Relaxed structures from a DFT study of these cases:
- the reaction O-H* + Ru(dmpd)2 → O-Ru(dmpd)* + Hdmpd (Ru(dmpd)2 = bis(2,4-dimethylpentadienyl)ruthenium) on amorphous SiO2 with 4.1 OH per nm²
- bis(2,4-dimethylpentadienyl)ruthenium adsorbed on amorphous SiO2 with 4.1 OH per nm²

They can include metastable forms and reference structures, such as a clean host or a free molecule. Learned potentials proposed many of the starting structures, and made any amorphous part.

A molecule (C14H22Ru), relaxed in r2SCAN+rVV10:
37
C14H22Ru
Ru -0.386 -0.238 -0.324
C -0.597 1.574 -1.538
C -0.158 1.918 -0.229
C 1.142 2.646 -0.013
C -0.907 1.525 0.922
C -1.976 0.589 0.945
C -2.411 0.075 2.291
C -2.538 0.017 -0.241
H 0.117 1.765 -2.334
H -1.624 1.723 -1.837
H 1.847 2.411 -0.811
H 0.975 3.727 -0.038
H 1.601 2.396 0.945
H -0.486 1.791 1.889
H -2.766 -0.952 2.217
H -3.247 0.681 2.654
H -1.616 0.121 3.037
H -2.875 0.633 -1.06
H -3.168 -0.85 -0.069
C -0.078 -1.628 -1.96
C 1.192 -1.072 -1.604
C 1.993 -0.333 -2.643
C 1.682 -1.048 -0.271
C 0.955 -1.427 0.899
C 1.503 -1.016 2.239
C -0.285 -2.118 0.796
H -0.424 -1.363 -2.954
H -0.36 -2.626 -1.662
H 1.341 0.074 -3.416
H 2.678 -1.032 -3.132
H 2.587 0.478 -2.22
H 2.6 -0.488 -0.11
H 0.692 -0.847 2.947
H 2.108 -0.11 2.177
H 2.129 -1.815 2.649
H -0.395 -2.967 0.137
H -0.845 -2.214 1.722

A slab (C14H34O60RuSi29), relaxed in r2SCAN+rVV10 with the first 34 atoms held:
138
Lattice="12.0481 0 0 -0.1842 12.0409 0 0 0 32.5" pbc="T T F"
H 6.495 8.504 6
H 1.397 2.37 6.221
H 5.891 4.253 6.189
H 11.44 11.547 6.236
O 0.269 11.59 6.618
O 0.771 2.226 6.933
O 8.161 3.645 7.092
H 10.634 4.226 7.212
Si 6.606 3.958 7.436
Si 6.571 8.685 7.449
Si 0.771 0.764 7.654
O 7.192 10.182 7.744
H 2.94 4.14 7.884
Si 9.444 3.98 8.027
O 5.941 2.668 8.148
O 7.549 7.546 8.092
O 5.076 8.57 8.086
O 2.237 0.405 8.21
O 6.488 5.182 8.481
O 9.145 0.083 8.704
O 11.695 0.874 8.784
O 9.067 5.368 8.81
O 3.884 10.753 8.875
O 9.703 2.679 8.951
Si 7.654 6.183 8.968
Si 7.948 10.878 9
Si 3.326 0.06 9.346
Si 10.2 1.178 9.301
Si 4.285 9.267 9.312
O 8.806 9.659 9.647
O 2.968 8.441 9.835
O 6.863 11.426 10.101
O 5.329 9.28 10.562
O 2.308 11.819 10.685
Si 3.007 4.284 9.325
O 2.989 5.879 9.472
O 4.472 1.163 9.66
Si 5.363 2.515 9.668
O 4.375 3.743 9.992
O 1.789 3.551 10.106
O 7.321 6.417 10.537
Si 2.837 7.023 10.568
O 6.528 2.625 10.804
O 10.351 1.099 10.905
Si 9.194 9.472 11.217
O 1.377 6.827 11.254
O 10.679 9.994 11.513
Si 1.294 3.303 11.63
O 11.724 3.283 11.551
O 4.119 7.028 11.577
O 8.996 7.959 11.717
Si 7.102 11.489 11.706
O 9.037 3.179 11.788
Si 10.451 2.364 11.923
Si 4.954 8.397 11.91
O 7.956 0.861 12.042
Si 7.602 2.434 12.009
Si 7.654 7.078 11.968
Si 2.006 0.276 12.141
O 8.169 10.355 12.101
O 1.943 1.911 12.189
O 0.336 11.768 12.4
O 1.726 4.597 12.547
O 6.397 7.98 12.495
Si 1.177 6.128 12.708
O 5.859 11.319 12.728
O 3.966 9.259 12.849
Si 11.401 10.577 12.838
O 7.951 6.041 13.167
O 2.767 11.626 13.271
O 10.731 1.84 13.417
O 11.736 6.09 13.357
O 0.175 9.309 13.422
O 7.096 2.766 13.511
O 1.962 7.184 13.679
O 10.318 11.241 13.869
Si 3.365 10.275 13.959
H 4.078 4.195 14.062
Si 1.162 8.441 14.375
Si 5.949 11.271 14.379
Si 10.296 0.711 14.494
H 8.024 10.435 14.546
H 1.149 3.664 14.711
Si 8.278 6.417 14.727
O 8.74 0.999 14.819
H 1.341 1.886 14.844
O 9.75 7.118 14.769
Si 7.356 1.866 14.868
Si 11.241 6.529 14.864
O 2.277 9.488 14.879
O 7.131 10.262 14.867
O 4.57 10.668 14.943
O 6.218 0.724 14.952
H 3.004 5.194 15.024
C 3.698 4.355 15.076
H 7.052 8.281 15.143
C 1.64 2.849 15.235
O 7.158 7.351 15.394
O 0.195 7.686 15.445
C 3.02 3.099 15.552
O 8.389 5.049 15.608
H 4.541 4.636 15.708
O 11.199 0.753 15.817
O 11.152 5.235 15.844
H 9.3 4.868 15.9
H 1.607 0.455 15.957
H 11.679 1.527 16.148
H 7.529 3.702 16.065
H 11.922 4.711 16.124
O 7.208 2.782 16.172
C 3.762 2.261 16.419
H 4.758 2.608 16.678
C 1.949 0.664 16.959
H 2.148 5.704 17.123
C 3.252 1.173 17.187
Ru 1.829 2.826 17.384
H 1.397 11.989 17.69
C 1.641 4.988 17.767
H 4.528 11.834 17.883
H 4.311 5.193 18.036
H 0.633 5.288 18.026
H 11.133 2.126 18.104
H 11.469 3.892 18.24
C 4.123 0.625 18.282
C 11.88 2.894 18.285
H 4.817 1.371 18.674
C 2.462 4.374 18.758
C 3.886 4.813 18.965
H 3.518 0.231 19.099
C 0.786 2.545 19.298
H 4.519 4.005 19.335
H 0.094 0.516 19.433
C 1.965 3.294 19.551
H 3.918 5.631 19.692
C 0.609 1.253 20.049
H 2.661 2.858 20.262
H 1.554 0.831 20.392
H -0.018 1.435 20.927

A slab (C14H34O60RuSi29), relaxed in r2SCAN+rVV10 with the first 34 atoms held:
138
Lattice="12.0481 0 0 -0.1842 12.0409 0 0 0 32.5" pbc="T T F"
H 6.495 8.504 6
H 1.397 2.37 6.221
H 5.891 4.253 6.189
H 11.44 11.547 6.236
O 0.269 11.59 6.618
O 0.771 2.226 6.933
O 8.161 3.645 7.092
H 10.634 4.226 7.212
Si 6.606 3.958 7.436
Si 6.571 8.685 7.449
Si 0.771 0.764 7.654
O 7.192 10.182 7.744
H 2.94 4.14 7.884
Si 9.444 3.98 8.027
O 5.941 2.668 8.148
O 7.549 7.546 8.092
O 5.076 8.57 8.086
O 2.237 0.405 8.21
O 6.488 5.182 8.481
O 9.145 0.083 8.704
O 11.695 0.874 8.784
O 9.067 5.368 8.81
O 3.884 10.753 8.875
O 9.703 2.679 8.951
Si 7.654 6.183 8.968
Si 7.948 10.878 9
Si 3.326 0.06 9.346
Si 10.2 1.178 9.301
Si 4.285 9.267 9.312
O 8.806 9.659 9.647
O 2.968 8.441 9.835
O 6.863 11.426 10.101
O 5.329 9.28 10.562
O 2.308 11.819 10.685
Si 3.006 4.285 9.324
O 2.988 5.879 9.473
O 4.472 1.162 9.66
Si 5.363 2.516 9.668
O 4.374 3.743 9.992
O 1.786 3.551 10.103
O 7.322 6.418 10.537
Si 2.836 7.023 10.569
O 6.528 2.627 10.804
O 10.349 1.098 10.905
Si 9.195 9.473 11.217
O 1.376 6.831 11.255
O 11.722 3.281 11.548
O 10.679 9.997 11.514
Si 1.292 3.303 11.627
O 4.12 7.027 11.577
O 8.997 7.96 11.718
Si 7.101 11.488 11.705
O 9.036 3.177 11.793
Si 10.45 2.362 11.925
Si 4.955 8.397 11.909
O 7.954 0.861 12.042
Si 7.599 2.434 12.01
Si 7.655 7.078 11.968
Si 2.008 0.276 12.142
O 8.17 10.356 12.102
O 1.944 1.911 12.184
O 0.339 11.768 12.402
O 1.722 4.597 12.542
O 6.397 7.98 12.495
Si 1.176 6.129 12.707
O 5.858 11.315 12.726
O 3.965 9.257 12.848
Si 11.402 10.577 12.84
O 7.954 6.04 13.165
O 2.77 11.627 13.271
O 10.736 1.838 13.418
O 11.735 6.09 13.358
O 0.175 9.307 13.42
O 7.089 2.763 13.512
O 1.962 7.182 13.681
O 10.322 11.241 13.873
H 4.049 4.138 13.977
Si 3.365 10.274 13.958
Si 1.162 8.44 14.375
Si 5.951 11.264 14.377
Si 10.296 0.713 14.497
H 8.017 10.405 14.503
H 1.135 3.634 14.695
Si 8.28 6.405 14.727
O 8.738 1 14.81
H 1.315 1.855 14.821
O 9.75 7.111 14.773
Si 7.353 1.862 14.866
Si 11.243 6.527 14.867
O 2.277 9.488 14.878
O 7.133 10.253 14.86
O 4.571 10.663 14.943
O 6.219 0.715 14.951
C 3.706 4.295 15.005
H 3.029 5.149 14.984
C 1.629 2.815 15.209
H 7.047 8.262 15.151
O 7.156 7.332 15.399
O 0.195 7.687 15.445
C 3.02 3.05 15.494
H 4.576 4.551 15.61
O 8.396 5.032 15.598
O 11.181 0.765 15.83
O 11.161 5.233 15.847
H 1.577 0.423 15.939
H 9.305 4.854 15.896
H 11.693 1.527 16.142
H 7.527 3.692 16.07
H 11.933 4.71 16.122
O 7.201 2.774 16.173
C 3.773 2.199 16.34
H 4.779 2.532 16.576
C 1.951 0.628 16.93
C 3.269 1.117 17.12
H 2.181 5.668 17.061
Ru 1.87 2.792 17.351
C 1.695 4.957 17.726
H 1.41 11.96 17.672
H 4.518 11.732 17.772
H 4.368 5.17 17.906
H 0.697 5.258 18.017
C 4.164 0.55 18.185
H 11.202 2.098 18.152
C 11.952 2.869 18.309
H 11.537 3.866 18.271
H 4.901 1.272 18.537
C 2.549 4.349 18.694
C 3.979 4.785 18.849
H 3.58 0.188 19.032
H 4.626 3.975 19.189
C 0.887 2.527 19.298
H 0.197 0.499 19.47
C 2.074 3.275 19.509
H 4.04 5.599 19.578
C 0.731 1.24 20.063
H 2.792 2.842 20.2
H 1.687 0.82 20.378
H 0.134 1.429 20.96

A slab (C14H34O60RuSi29), relaxed in r2SCAN+rVV10 with the first 34 atoms held:
138
Lattice="12.0481 0 0 -0.1842 12.0409 0 0 0 32.5" pbc="T T F"
H 6.495 8.504 6
H 1.397 2.37 6.221
H 5.891 4.253 6.189
H 11.44 11.547 6.236
O 0.269 11.59 6.618
O 0.771 2.226 6.933
O 8.161 3.645 7.092
H 10.634 4.226 7.212
Si 6.606 3.958 7.436
Si 6.571 8.685 7.449
Si 0.771 0.764 7.654
O 7.192 10.182 7.744
H 2.94 4.14 7.884
Si 9.444 3.98 8.027
O 5.941 2.668 8.148
O 7.549 7.546 8.092
O 5.076 8.57 8.086
O 2.237 0.405 8.21
O 6.488 5.182 8.481
O 9.145 0.083 8.704
O 11.695 0.874 8.784
O 9.067 5.368 8.81
O 3.884 10.753 8.875
O 9.703 2.679 8.951
Si 7.654 6.183 8.968
Si 7.948 10.878 9
Si 3.326 0.06 9.346
Si 10.2 1.178 9.301
Si 4.285 9.267 9.312
O 8.806 9.659 9.647
O 2.968 8.441 9.835
O 6.863 11.426 10.101
O 5.329 9.28 10.562
O 2.308 11.819 10.685
Si 2.999 4.277 9.326
O 2.951 5.869 9.487
O 4.47 1.166 9.662
Si 5.361 2.52 9.668
O 4.376 3.751 9.987
O 1.796 3.509 10.1
O 7.323 6.415 10.537
Si 2.825 7.025 10.574
O 6.529 2.637 10.801
O 10.354 1.099 10.904
Si 9.193 9.474 11.219
O 1.371 6.847 11.277
O 10.676 9.997 11.521
Si 1.299 3.294 11.63
O 11.729 3.278 11.556
O 4.12 7.023 11.57
O 8.995 7.96 11.717
Si 7.104 11.491 11.706
O 9.042 3.179 11.795
Si 10.453 2.361 11.925
Si 4.955 8.391 11.905
O 7.959 0.866 12.019
Si 7.602 2.437 12.004
Si 7.656 7.076 11.969
Si 2.01 0.271 12.144
O 8.171 10.36 12.105
O 1.937 1.907 12.223
O 0.343 11.759 12.395
O 1.74 4.597 12.52
O 6.396 7.977 12.493
Si 1.185 6.12 12.722
O 5.864 11.33 12.734
O 3.968 9.25 12.846
Si 11.416 10.566 12.841
O 7.953 6.042 13.17
O 2.776 11.617 13.265
O 10.735 1.827 13.418
O 11.75 6.071 13.386
O 0.195 9.292 13.403
O 7.092 2.754 13.508
O 1.976 7.17 13.698
O 10.366 11.234 13.902
Si 3.368 10.266 13.954
Si 1.172 8.432 14.375
Si 5.946 11.277 14.385
Si 10.28 0.708 14.496
H 8.023 10.462 14.586
H 1.551 3.002 14.689
H 4.563 5.048 14.73
Si 8.283 6.428 14.728
O 8.703 0.925 14.757
O 9.754 7.131 14.76
Si 7.356 1.847 14.859
Si 11.242 6.534 14.884
O 2.281 9.487 14.88
O 7.125 10.267 14.878
O 4.57 10.659 14.942
O 6.193 0.729 14.968
H 1.61 4.758 15.091
H 7.06 8.297 15.139
H 1.743 1.237 15.303
C 1.931 3.756 15.363
O 7.161 7.365 15.388
O 0.198 7.699 15.451
O 8.395 5.065 15.616
C 4.11 5 15.727
C 3.294 3.739 15.818
H 3.485 5.888 15.828
O 11.048 0.887 15.894
H 9.304 4.9 15.926
O 11.132 5.273 15.9
H 11.853 1.411 16.011
H 7.588 3.69 16.04
O 7.286 2.764 16.165
H 11.886 4.72 16.177
C 1.918 1.13 16.369
C 3.878 2.634 16.483
H 4.916 5.041 16.46
H 1.444 0.253 16.802
C 3.21 1.44 16.878
H 4.866 2.799 16.901
H 4.283 11.815 17.296
Ru 1.888 3.095 17.406
H 11.077 2.574 17.659
C 3.9 0.527 17.851
H 2.495 5.854 17.937
C 11.867 3.154 18.127
C 1.843 5.077 18.328
H 11.562 4.165 18.357
H 11.801 0.526 18.539
H 4.593 1.065 18.499
H 0.831 5.417 18.497
H 2.988 12.038 18.466
H 4.45 4.915 18.91
C 0.616 2.42 19.065
C 2.468 4.149 19.211
C 0.252 0.997 19.386
C 1.808 2.949 19.623
H 1.116 0.397 19.673
C 3.887 4.363 19.663
H 4.404 3.425 19.868
H 11.592 0.99 20.221
H 2.387 2.272 20.246
H 3.896 4.964 20.577

A slab (C14H34O60RuSi29), relaxed in r2SCAN+rVV10 with the first 34 atoms held:
138
Lattice="12.0481 0 0 -0.1842 12.0409 0 0 0 32.5" pbc="T T F"
H 6.495 8.504 6
H 1.397 2.37 6.221
H 5.891 4.253 6.189
H 11.44 11.547 6.236
O 0.269 11.59 6.618
O 0.771 2.226 6.933
O 8.161 3.645 7.092
H 10.634 4.226 7.212
Si 6.606 3.958 7.436
Si 6.571 8.685 7.449
Si 0.771 0.764 7.654
O 7.192 10.182 7.744
H 2.94 4.14 7.884
Si 9.444 3.98 8.027
O 5.941 2.668 8.148
O 7.549 7.546 8.092
O 5.076 8.57 8.086
O 2.237 0.405 8.21
O 6.488 5.182 8.481
O 9.145 0.083 8.704
O 11.695 0.874 8.784
O 9.067 5.368 8.81
O 3.884 10.753 8.875
O 9.703 2.679 8.951
Si 7.654 6.183 8.968
Si 7.948 10.878 9
Si 3.326 0.06 9.346
Si 10.2 1.178 9.301
Si 4.285 9.267 9.312
O 8.806 9.659 9.647
O 2.968 8.441 9.835
O 6.863 11.426 10.101
O 5.329 9.28 10.562
O 2.308 11.819 10.685
Si 3.001 4.281 9.328
O 2.973 5.874 9.48
O 4.472 1.164 9.661
Si 5.362 2.517 9.668
O 4.375 3.746 9.99
O 1.792 3.536 10.113
O 7.32 6.416 10.536
Si 2.832 7.025 10.573
O 6.527 2.628 10.805
O 10.345 1.089 10.903
Si 9.195 9.47 11.216
O 1.375 6.839 11.265
O 10.683 9.986 11.504
Si 1.294 3.297 11.639
O 11.725 3.264 11.558
O 4.12 7.026 11.575
O 8.992 7.959 11.719
Si 7.103 11.488 11.705
O 9.043 3.174 11.784
Si 10.449 2.349 11.925
Si 4.954 8.396 11.909
O 7.954 0.862 12.042
Si 7.605 2.437 12.005
Si 7.652 7.075 11.969
Si 2.01 0.277 12.144
O 8.177 10.362 12.104
O 1.948 1.912 12.213
O 0.337 11.77 12.378
O 1.71 4.6 12.544
O 6.397 7.981 12.495
Si 1.169 6.132 12.716
O 5.86 11.317 12.726
O 3.967 9.255 12.849
Si 11.427 10.562 12.818
O 7.945 6.036 13.167
O 2.768 11.621 13.27
O 10.716 1.807 13.415
O 11.726 6.111 13.356
O 0.22 9.301 13.379
O 7.114 2.77 13.512
O 1.968 7.168 13.696
H 4.078 3.037 13.763
O 10.36 11.213 13.876
Si 3.366 10.272 13.959
H 3.601 4.64 14.291
Si 1.176 8.438 14.371
Si 5.945 11.274 14.377
Si 10.278 0.672 14.481
H 8.008 10.4 14.494
C 3.992 3.686 14.641
Si 8.277 6.418 14.725
O 8.728 0.968 14.812
H 1.35 3.903 14.755
O 9.74 7.132 14.756
O 6.205 0.733 14.941
Si 7.358 1.86 14.86
Si 11.235 6.551 14.867
O 2.285 9.486 14.883
O 7.128 10.266 14.865
O 4.57 10.67 14.942
H 4.994 3.838 15.041
H 7.036 8.272 15.146
O 7.148 7.342 15.393
O 0.175 7.727 15.435
C 1.649 3.22 15.541
H 0.989 2.368 15.62
C 3.072 3.043 15.642
O 8.405 5.053 15.61
O 11.169 0.743 15.829
H 9.315 4.903 15.925
O 11.172 5.271 15.86
H 3.293 6.164 15.903
H 7.561 3.694 16.062
O 7.252 2.769 16.173
H -0.07 4.891 16.271
H 10.956 1.423 16.472
C 3.68 2.376 16.735
H 5.399 5.419 16.692
H 4.766 2.398 16.761
C 2.8 6 16.857
H 1.97 6.668 17.035
H 1.018 1.502 17.242
Ru 2.29 3.955 17.485
C 5.143 5.556 17.742
C 3.027 1.95 17.93
C 3.651 5.598 17.923
C 1.609 1.939 18.032
H 5.58 6.513 18.044
H 0.567 6.068 18.069
H 5.612 4.763 18.327
C 0.701 5.075 18.476
H 11.805 4.598 18.729
H 1.214 1.755 19.028
H 4.093 0.496 19.069
C 3.894 1.572 19.099
H 4.853 2.091 19.087
C 3.108 5.153 19.168
C 1.752 4.826 19.423
H 3.827 4.817 19.911
H 3.386 1.779 20.041
H 0.622 3.386 20.551
C 1.439 4.092 20.699
H 2.301 3.558 21.1
H 1.108 4.812 21.453

A slab (C14H34O60RuSi29), relaxed in r2SCAN+rVV10 with the first 34 atoms held:
138
Lattice="12.0481 0 0 -0.1842 12.0409 0 0 0 32.5" pbc="T T F"
H 6.495 8.504 6
H 1.397 2.37 6.221
H 5.891 4.253 6.189
H 11.44 11.547 6.236
O 0.269 11.59 6.618
O 0.771 2.226 6.933
O 8.161 3.645 7.092
H 10.634 4.226 7.212
Si 6.606 3.958 7.436
Si 6.571 8.685 7.449
Si 0.771 0.764 7.654
O 7.192 10.182 7.744
H 2.94 4.14 7.884
Si 9.444 3.98 8.027
O 5.941 2.668 8.148
O 7.549 7.546 8.092
O 5.076 8.57 8.086
O 2.237 0.405 8.21
O 6.488 5.182 8.481
O 9.145 0.083 8.704
O 11.695 0.874 8.784
O 9.067 5.368 8.81
O 3.884 10.753 8.875
O 9.703 2.679 8.951
Si 7.654 6.183 8.968
Si 7.948 10.878 9
Si 3.326 0.06 9.346
Si 10.2 1.178 9.301
Si 4.285 9.267 9.312
O 8.806 9.659 9.647
O 2.968 8.441 9.835
O 6.863 11.426 10.101
O 5.329 9.28 10.562
O 2.308 11.819 10.685
Si 3.005 4.283 9.328
O 2.978 5.877 9.479
O 4.472 1.164 9.661
Si 5.364 2.517 9.67
O 4.378 3.746 9.99
O 1.795 3.542 10.117
O 7.32 6.416 10.536
Si 2.834 7.024 10.573
O 6.528 2.627 10.811
O 10.354 1.096 10.903
Si 9.194 9.467 11.214
O 1.379 6.833 11.269
O 10.683 9.985 11.492
Si 1.296 3.303 11.643
O 11.727 3.277 11.559
O 4.121 7.028 11.576
O 8.994 7.957 11.718
Si 7.107 11.49 11.704
O 9.045 3.177 11.787
Si 10.454 2.357 11.924
Si 4.956 8.396 11.909
O 7.967 0.86 12.03
Si 7.609 2.433 12.009
Si 7.653 7.073 11.969
Si 2.009 0.28 12.142
O 8.177 10.358 12.104
O 1.944 1.914 12.213
O 0.336 11.771 12.377
O 6.398 7.982 12.495
O 1.718 4.6 12.554
Si 1.175 6.132 12.724
O 5.866 11.328 12.73
O 3.969 9.261 12.847
Si 11.429 10.557 12.805
O 7.946 6.034 13.166
O 2.771 11.629 13.269
O 10.729 1.812 13.412
O 11.734 6.116 13.368
O 0.23 9.3 13.359
O 7.124 2.749 13.521
O 1.977 7.173 13.696
O 10.358 11.195 13.87
H 3.998 2.635 13.991
Si 3.371 10.279 13.955
H 3.645 4.337 14.243
Si 1.183 8.444 14.361
H 7.998 10.366 14.441
Si 5.954 11.27 14.381
Si 10.299 0.671 14.465
Si 8.283 6.417 14.724
O 9.738 7.152 14.743
O 8.744 0.932 14.8
C 3.94 3.421 14.752
H 1.365 4.023 14.787
Si 7.384 1.842 14.871
Si 11.233 6.571 14.873
O 2.282 9.501 14.879
O 7.133 10.249 14.852
O 4.572 10.673 14.942
O 6.226 0.719 14.965
H 7.033 8.263 15.141
H 4.936 3.549 15.172
O 7.151 7.336 15.394
O 0.175 7.754 15.431
C 1.551 3.387 15.644
O 8.427 5.053 15.605
H 3.581 6.094 15.727
O 11.231 0.872 15.774
H 0.768 2.66 15.799
C 2.931 3.022 15.794
H 9.338 4.906 15.921
O 11.162 5.312 15.885
H 7.606 3.675 16.069
O 7.29 2.754 16.18
H -0.074 4.959 16.313
H 11.296 0.16 16.413
H 5.562 5.146 16.643
C 3.068 6.099 16.685
H 2.326 6.879 16.776
H 4.505 2.253 17.007
C 3.427 2.39 16.961
H 0.626 2.034 17.5
Ru 2.284 4.224 17.519
C 5.328 5.459 17.66
C 3.853 5.713 17.805
H 5.882 6.386 17.832
H 0.85 6.584 17.823
C 2.704 2.185 18.175
C 1.301 2.405 18.256
H 5.691 4.699 18.353
C 0.855 5.643 18.357
H 11.906 5.32 18.644
C 3.251 5.481 19.079
H 0.885 2.394 19.259
C 1.862 5.368 19.343
C 3.495 1.807 19.398
H 4.514 2.196 19.367
H 3.554 0.717 19.474
H 3.916 5.139 19.869
H 3.003 2.167 20.302
H 0.544 4.227 20.601
C 1.45 4.827 20.685
H 2.231 4.227 21.154
H 1.221 5.662 21.353

A slab (C14H34O60RuSi29), relaxed in r2SCAN+rVV10 with the first 34 atoms held:
138
Lattice="12.0481 0 0 -0.1842 12.0409 0 0 0 32.5" pbc="T T F"
H 6.495 8.504 6
H 1.397 2.37 6.221
H 5.891 4.253 6.189
H 11.44 11.547 6.236
O 0.269 11.59 6.618
O 0.771 2.226 6.933
O 8.161 3.645 7.092
H 10.634 4.226 7.212
Si 6.606 3.958 7.436
Si 6.571 8.685 7.449
Si 0.771 0.764 7.654
O 7.192 10.182 7.744
H 2.94 4.14 7.884
Si 9.444 3.98 8.027
O 5.941 2.668 8.148
O 7.549 7.546 8.092
O 5.076 8.57 8.086
O 2.237 0.405 8.21
O 6.488 5.182 8.481
O 9.145 0.083 8.704
O 11.695 0.874 8.784
O 9.067 5.368 8.81
O 3.884 10.753 8.875
O 9.703 2.679 8.951
Si 7.654 6.183 8.968
Si 7.948 10.878 9
Si 3.326 0.06 9.346
Si 10.2 1.178 9.301
Si 4.285 9.267 9.312
O 8.806 9.659 9.647
O 2.968 8.441 9.835
O 6.863 11.426 10.101
O 5.329 9.28 10.562
O 2.308 11.819 10.685
Si 3.006 4.285 9.324
O 2.988 5.879 9.472
O 4.472 1.163 9.66
Si 5.363 2.516 9.668
O 4.374 3.743 9.991
O 1.787 3.552 10.105
O 7.321 6.417 10.537
Si 2.837 7.023 10.568
O 6.528 2.627 10.804
O 10.351 1.1 10.905
Si 9.194 9.473 11.217
O 1.377 6.829 11.255
O 10.679 9.996 11.513
Si 1.293 3.303 11.63
O 11.724 3.283 11.551
O 4.119 7.027 11.577
O 8.996 7.96 11.718
Si 7.102 11.489 11.706
O 9.037 3.179 11.79
Si 10.45 2.364 11.924
Si 4.955 8.397 11.91
O 7.956 0.862 12.039
Si 7.601 2.435 12.009
Si 7.655 7.078 11.968
Si 2.007 0.276 12.141
O 8.169 10.356 12.102
O 1.943 1.911 12.187
O 0.338 11.768 12.401
O 1.725 4.597 12.545
O 6.397 7.98 12.495
Si 1.177 6.128 12.708
O 5.86 11.319 12.728
O 3.966 9.259 12.848
Si 11.402 10.577 12.839
O 7.952 6.041 13.166
O 2.769 11.627 13.271
O 10.733 1.839 13.417
O 11.737 6.089 13.358
O 0.176 9.308 13.419
O 7.093 2.763 13.511
O 1.962 7.183 13.68
O 10.322 11.24 13.872
H 4.064 4.188 14.04
Si 3.365 10.275 13.958
Si 1.163 8.441 14.374
Si 5.949 11.27 14.379
Si 10.295 0.711 14.494
H 8.022 10.426 14.534
H 1.143 3.661 14.707
Si 8.279 6.413 14.727
O 8.736 0.994 14.811
H 1.332 1.883 14.833
O 9.75 7.116 14.77
Si 7.355 1.863 14.867
Si 11.242 6.529 14.866
O 2.277 9.489 14.878
O 7.131 10.26 14.866
O 4.57 10.665 14.943
O 6.216 0.721 14.954
H 3.01 5.187 15.023
C 3.698 4.342 15.06
H 7.05 8.274 15.146
C 1.634 2.844 15.226
O 7.157 7.344 15.395
O 0.195 7.688 15.445
C 3.018 3.088 15.534
O 8.392 5.043 15.604
H 4.552 4.611 15.683
O 11.186 0.762 15.824
O 11.155 5.236 15.847
H 1.594 0.447 15.943
H 9.302 4.863 15.899
H 11.689 1.53 16.139
H 7.533 3.697 16.065
H 11.926 4.713 16.128
O 7.21 2.778 16.172
C 3.763 2.242 16.392
H 4.762 2.584 16.646
C 1.945 0.652 16.943
H 2.16 5.692 17.117
C 3.254 1.154 17.16
Ru 1.838 2.814 17.373
H 1.398 11.978 17.675
C 1.657 4.976 17.763
H 4.529 11.803 17.833
H 4.326 5.186 18.013
H 0.652 5.277 18.031
H 11.149 2.118 18.109
C 4.134 0.595 18.243
H 11.488 3.884 18.249
C 11.898 2.884 18.289
H 4.836 1.334 18.631
C 2.486 4.358 18.746
C 3.912 4.793 18.942
H 3.535 0.2 19.064
C 0.81 2.53 19.294
H 4.549 3.98 19.292
H 0.122 0.5 19.423
C 1.992 3.277 19.539
H 3.953 5.601 19.679
C 0.636 1.236 20.041
H 2.694 2.837 20.243
H 1.582 0.815 20.381
H 0.01 1.414 20.92
